Relaxed crystal structures

TaGa2 (I41/amd), relaxed in r2SCAN:
{"group": "I4_1/amd", "origin": 1, "cell": {"a": 3.819, "c": 26.263}, "sites": [["Ta", "8e", 0, 0, 0.0724], ["Ga", "8e", 0, 0, 0.4083], ["Ga", "8e", 0, 0, 0.2498]]}

TaB2 (P6/mmm), relaxed in revTPSS:
{"group": "P6/mmm", "cell": {"a": 3.085, "c": 3.284}, "sites": [["Ta", "1a", 0, 0, 0], ["B", "2d", "1/3", "2/3", 0.5]]}
